Relaxed crystal structures

LaN (Fm-3m), relaxed in BEEF-vdW:
{"group": "Fm-3m", "cell": {"a": 5.327}, "sites": [["La", "4a", 0, 0, 0], ["N", "4b", 0.5, 0.5, 0.5]]}

La3SnC (Pm-3m), relaxed in BEEF-vdW:
{"group": "Pm-3m", "cell": {"a": 5.229}, "sites": [["Sn", "1a", 0, 0, 0], ["C", "1b", 0.5, 0.5, 0.5], ["La", "3c", 0, 0.5, 0.5]]}
